AgAl4Si (I41/amd)

AgAl4Si was built from PdAl4Si (I41/amd; itself a constructed crystal) by replacing Pd by Ag.

How was it computed?
The geometry is from r2SCAN (our DFT code, 500 eV cutoff) under symmetry constraints. Values from PBEsol (our DFT code) follow a separate relaxation.

Computing times, on virtual CPUs of a shared Intel Xeon server
Method | k-points | One run
r2SCAN (our DFT code) | 7×7×7 | 98 s on 1 CPU
PBEsol (our DFT code) | 7×7×7 | 58 s on 1 CPU
mBEEF (VASP) | 7×7×7 | not given
LAK (VASP) | 7×7×7 | not given
HSE06 (our DFT code) | 7×7×7 | 88 s on 8 CPUs
One run is the wall time to compute the 12-atom cell from scratch, at fixed geometry with those k-points, plus any analysis of its bands, orbitals and charges, which differs between methods.

The resistivity is only the part that phonons cause in a perfect, ordered crystal, by the Boltzmann equation with harmonic phonons and no thermal expansion. In tests, half of 74 compounds measured 1.1 to 2 times r2SCAN's value, or 1.2 to 2.1 times PBEsol's, in part from their defects. A quarter measured more, carbides often several times as much, and a few about a third less than was computed. The mean over directions is the inverse of the mean conductivity, and is near a polycrystal's value.

What does the calculation predict?
Property | Method and value
Formation energy (eV/atom) | r2SCAN gives 0.067, PBEsol gives 0.031
Volume per atom (Å³) | r2SCAN gives 18.27, PBEsol gives 18.19
Resistivity from phonons at 300 K (mean over directions), in μΩ cm | r2SCAN gives 24.4, PBEsol gives 21.9
Bulk modulus (GPa) | PBEsol gives 84

It has no band gap in r2SCAN. It has none in HSE06 either.

What is known of its stability?
At 0 K, r2SCAN finds no imaginary vibration in a supercell of 96 atoms. In r2SCAN it is unstable against its elements.

Where are the atoms?
The crystal is tetragonal (I41/amd). Its primitive cell in fractional coordinates:
a, b, c = 7.373, 7.373, 7.373 Å; α, β, γ = 131.64°, 131.64°, 70.79°
Al 0.375 0.8762 0.0012
Al 0.375 0.3738 0.4988
Al 0.6262 0.125 0.0012
Al 0.1238 0.125 0.4988
Al 0.875 0.3738 0.9988
Al 0.875 0.8762 0.5012
Al 0.1238 0.625 0.9988
Al 0.6262 0.625 0.5012
Si 0 0 0
Si 0.75 0.25 0.5
Ag 0.25 0.75 0.5
Ag 0.5 0.5 0